Relaxed structures: Bi(0001) on Ti-ended Ti2SC(0001) (211 MAX structure)

The metal film is strained to fit the substrate, and the learned potential PET-MAD placed it. DFT then relaxed the substrate's upper half and the film's two nearest planes, with the rest of the film rigid.

The strained film alone (36 Bi atoms), relaxed in r2SCAN+rVV10:
36
Lattice="-7.9886 2.7673 0 -6.3909 -11.0693 0 0 0 32.5692" pbc="T T F"
Bi -9.379 -9.462 17.585
Bi -7.787 -1.968 17.551
Bi -7.682 -6.875 17.752
Bi -12.665 -6.242 18.117
Bi -1.334 -2.158 18.178
Bi -5.067 -4.555 18.317
Bi -8.082 -4.303 19.528
Bi -7.233 -9.105 19.722
Bi -11.342 -8.563 19.663
Bi -11.569 -3.953 19.809
Bi -3.872 -2.245 19.837
Bi -6.83 -0.041 19.773
Bi -6.274 -7.204 22.313
Bi -10.268 -5.821 22.313
Bi -2.812 -3.976 22.313
Bi -6.806 -2.592 22.313
Bi -3.344 0.637 22.313
Bi -7.339 2.02 22.313
Bi -8.759 -7.819 23.926
Bi -12.753 -6.436 23.926
Bi -5.297 -4.591 23.926
Bi -9.292 -3.207 23.926
Bi -1.835 -1.362 23.926
Bi -5.83 0.022 23.926
Bi -7.25 -9.818 26.324
Bi -11.244 -8.434 26.324
Bi -7.783 -5.206 26.324
Bi -11.777 -3.822 26.324
Bi -4.321 -1.977 26.324
Bi -8.315 -0.593 26.324
Bi -6.274 -7.204 27.937
Bi -10.268 -5.821 27.937
Bi -2.812 -3.976 27.937
Bi -6.806 -2.592 27.937
Bi -3.344 0.637 27.937
Bi -7.339 2.02 27.937

The substrate's slab alone (24 C, 24 S and 48 Ti atoms), relaxed in r2SCAN+rVV10:
96
Lattice="-7.9886 2.7673 0 -6.3909 -11.0693 0 0 0 32.5692" pbc="T T F"
S -7.989 -10.147 5.5
S -12.782 -7.38 5.5
S -9.587 -7.38 5.5
S -6.391 -7.38 5.5
S -11.184 -4.612 5.5
S -7.989 -4.612 5.5
S -4.793 -4.612 5.5
S -9.587 -1.845 5.5
S -6.391 -1.845 5.5
S -3.196 -1.845 5.5
S -7.989 0.923 5.5
S -4.793 0.922 5.5
Ti -9.587 -9.224 7.004
Ti -6.392 -9.224 7.004
Ti -11.185 -6.457 7.004
Ti -7.99 -6.457 7.004
Ti -4.794 -6.457 7.004
Ti -9.587 -3.69 7.004
Ti -6.392 -3.69 7.004
Ti -3.196 -3.69 7.004
Ti -7.99 -0.922 7.004
Ti -4.794 -0.922 7.004
Ti -1.599 -0.922 7.004
Ti -6.392 1.845 7.004
C -11.184 -8.302 8.258
C -7.989 -8.302 8.258
C -4.794 -8.302 8.258
C -9.587 -5.535 8.258
C -6.391 -5.535 8.258
C -3.196 -5.535 8.258
C -7.989 -2.767 8.258
C -4.793 -2.767 8.258
C -1.598 -2.767 8.258
C -6.391 0 8.258
C -3.196 0 8.258
C 0 0 8.258
Ti -7.989 -10.147 9.351
Ti -12.782 -7.38 9.351
Ti -9.586 -7.38 9.351
Ti -6.391 -7.38 9.351
Ti -11.184 -4.612 9.351
Ti -7.989 -4.612 9.351
Ti -4.793 -4.612 9.351
Ti -9.586 -1.845 9.351
Ti -6.391 -1.845 9.351
Ti -3.195 -1.845 9.351
Ti -7.989 0.922 9.351
Ti -4.793 0.923 9.351
S -9.586 -9.224 11.041
S -6.391 -9.224 11.041
S -11.184 -6.457 11.041
S -7.989 -6.457 11.041
S -4.793 -6.457 11.041
S -9.586 -3.69 11.041
S -6.391 -3.69 11.041
S -3.195 -3.69 11.041
S -7.989 -0.922 11.041
S -4.793 -0.922 11.041
S -1.598 -0.922 11.041
S -6.391 1.845 11.041
Ti -7.989 -10.147 12.718
Ti -12.782 -7.38 12.718
Ti -9.586 -7.38 12.718
Ti -6.391 -7.38 12.718
Ti -11.184 -4.612 12.718
Ti -7.989 -4.612 12.718
Ti -4.793 -4.612 12.718
Ti -9.586 -1.845 12.718
Ti -6.391 -1.845 12.718
Ti -3.195 -1.845 12.718
Ti -7.989 0.922 12.718
Ti -4.793 0.922 12.718
C -11.184 -8.302 13.901
C -7.989 -8.302 13.901
C -4.793 -8.302 13.901
C -9.586 -5.535 13.901
C -6.391 -5.535 13.901
C -3.195 -5.535 13.901
C -7.989 -2.768 13.901
C -4.793 -2.768 13.901
C -1.598 -2.768 13.901
C -6.391 0 13.901
C -3.195 0 13.901
C 0 0 13.901
Ti -9.587 -9.225 14.904
Ti -6.391 -9.225 14.904
Ti -11.184 -6.457 14.904
Ti -7.989 -6.458 14.904
Ti -4.794 -6.457 14.904
Ti -9.587 -3.69 14.904
Ti -6.391 -3.69 14.904
Ti -3.196 -3.69 14.904
Ti -7.989 -0.923 14.904
Ti -4.794 -0.923 14.904
Ti -1.598 -0.923 14.904
Ti -6.391 1.845 14.904

The strained film alone (36 Bi atoms), relaxed in r2SCAN+rVV10:
36
Lattice="-7.9886 2.7673 0 -6.3909 -11.0693 0 0 0 32.5692" pbc="T T F"
Bi -8.351 -7.312 17.004
Bi -12.345 -5.929 17.004
Bi -4.889 -4.084 17.004
Bi -8.884 -2.7 17.004
Bi -1.428 -0.855 17.003
Bi -5.422 0.528 17.003
Bi -6.839 -9.378 18.612
Bi -10.834 -7.994 18.612
Bi -7.372 -4.765 18.612
Bi -11.366 -3.382 18.612
Bi -3.91 -1.537 18.612
Bi -7.905 -0.153 18.612
Bi -5.999 -7.224 21.169
Bi -9.993 -5.84 21.169
Bi -2.537 -3.995 21.169
Bi -6.532 -2.611 21.169
Bi -3.07 0.617 21.169
Bi -7.064 2.001 21.169
Bi -8.484 -7.838 22.782
Bi -12.479 -6.455 22.782
Bi -5.023 -4.61 22.782
Bi -9.017 -3.226 22.782
Bi -1.561 -1.381 22.782
Bi -5.555 0.002 22.782
Bi -6.975 -9.837 25.18
Bi -10.97 -8.453 25.18
Bi -7.508 -5.225 25.18
Bi -11.502 -3.841 25.18
Bi -4.046 -1.996 25.18
Bi -8.041 -0.613 25.18
Bi -5.999 -7.224 26.793
Bi -9.993 -5.84 26.793
Bi -2.537 -3.995 26.793
Bi -6.532 -2.611 26.793
Bi -3.07 0.617 26.793
Bi -7.064 2.001 26.793
